Relaxed crystal structures

Li2BiSb (P4/mmm), relaxed in r2SCAN:
{"group": "P4/mmm", "cell": {"a": 4.583, "c": 4.34}, "sites": [["Sb", "1a", 0, 0, 0], ["Bi", "1c", 0.5, 0.5, 0], ["Li", "2e", 0, 0.5, 0.5]]}

LiMg2Sb (Fm-3m), relaxed in r2SCAN:
{"group": "Fm-3m", "cell": {"a": 7.134}, "sites": [["Sb", "4a", 0, 0, 0], ["Li", "4b", 0.5, 0.5, 0.5], ["Mg", "8c", 0.25, 0.25, 0.25]]}

PbSbTe2 (R-3m), relaxed in r2SCAN:
{"group": "R-3m", "cell": {"a": 4.705, "c": 20.487}, "sites": [["Pb", "3a", 0, 0, 0], ["Sb", "3b", 0, 0, 0.5], ["Te", "6c", 0, 0, 0.2458]]}

Li2AlSb (F-43m), relaxed in PBEsol:
{"group": "F-43m", "cell": {"a": 6.834}, "sites": [["Li", "4a", 0, 0, 0], ["Li", "4c", 0.25, 0.25, 0.25], ["Al", "4b", 0.5, 0.5, 0.5], ["Sb", "4d", 0.75, 0.75, 0.75]]}
